Relaxed structures: Cmcm YGe(111) on Cmcm YSi(111)

1 cell of YGe(111) on 1 of YSi(111), with [10-1] along [1-10]; the film is strained by −0.2% and −2.5% in the plane and +0.4% along its normal. The learned potential PET-MAD placed the film on the substrate, for up to three pairs of terminations. DFT then relaxed up to 6 Å on each side of the interface, with the rest of the substrate held and the rest of the film rigid, and the same atoms of each slab alone.

The interface (10 Ge, 10 Si and 20 Y atoms), relaxed in r2SCAN+rVV10:
40
Lattice="5.6806 0 0 1.6095 5.5152 0 0 0 40.32" pbc="T T F"
Si 4.682 2.175 7.156
Y 6.125 4.796 7.392
Y 1.816 1.488 7.964
Si 3.33 4.025 8.027
Si 4.741 4.933 9.92
Y 4.602 1.985 10.097
Y 1.849 4.118 10.686
Si 1.685 1.178 10.867
Si 3.153 2.051 12.653
Y 4.588 4.625 12.831
Y 5.921 1.244 13.436
Si 1.675 3.817 13.614
Si 3.14 4.717 15.4
Y 2.981 1.771 15.602
Y 5.922 3.904 16.166
Si 5.755 0.969 16.389
Si 1.54 1.853 18.218
Y 2.955 4.453 18.313
Y 4.278 1.058 18.972
Si 5.711 3.605 19.038
Ge 1.519 4.545 20.952
Y 1.357 1.643 21.428
Y 4.295 3.851 21.449
Ge 4.16 0.979 21.93
Y 1.594 4.642 23.939
Ge 4.421 5.229 23.902
Y 4.401 2.352 24.617
Ge 1.536 1.824 24.682
Ge 0.215 0.453 26.624
Y 4.667 5.388 26.782
Y 1.78 3.128 27.412
Ge 4.623 2.544 27.567
Ge 3.303 1.198 29.437
Y 0.456 0.625 29.594
Y 4.856 3.869 30.21
Ge 2.006 3.282 30.34
Y 3.539 1.315 32.369
Ge 0.693 1.997 32.373
Y 2.168 4.551 32.956
Ge 4.942 3.946 33.209

The slab of Cmcm YSi(111) alone (10 Si and 10 Y atoms), relaxed in r2SCAN+rVV10:
20
Lattice="5.6806 0 0 1.6095 5.5152 0 0 0 25.6" pbc="T T F"
Si 4.682 2.175 6.818
Y 6.125 4.796 7.054
Y 1.816 1.488 7.626
Si 3.33 4.025 7.689
Si 4.741 4.933 9.582
Y 4.602 1.985 9.759
Y 1.849 4.118 10.348
Si 1.685 1.178 10.528
Si 3.153 2.051 12.315
Y 4.588 4.625 12.493
Y 5.921 1.244 13.097
Si 1.675 3.817 13.275
Si 3.142 4.71 15.076
Y 2.971 1.775 15.265
Y 5.902 3.91 15.858
Si 5.752 0.965 16.016
Si 1.5 1.873 17.927
Y 3.021 4.427 17.977
Y 4.381 1.119 18.556
Si 5.853 3.713 18.794

The strained slab of Cmcm YGe(111) alone (10 Ge and 10 Y atoms), relaxed in r2SCAN+rVV10:
20
Lattice="5.6806 0 0 1.6095 5.5152 0 0 0 25.6" pbc="T T F"
Ge 1.525 4.582 6.662
Y 4.317 3.947 6.941
Ge 4.163 0.988 7.472
Y 1.329 1.666 7.539
Ge 4.458 5.188 9.566
Y 1.607 4.617 9.661
Y 4.402 2.34 10.281
Ge 1.554 1.78 10.458
Ge 0.229 0.43 12.329
Y 4.681 5.364 12.487
Y 1.794 3.104 13.117
Ge 4.636 2.521 13.272
Ge 3.317 1.175 15.142
Y 0.469 0.601 15.3
Y 4.87 3.845 15.915
Ge 2.02 3.259 16.045
Y 3.553 1.292 18.074
Ge 0.707 1.974 18.077
Y 2.182 4.528 18.661
Ge 4.956 3.923 18.914
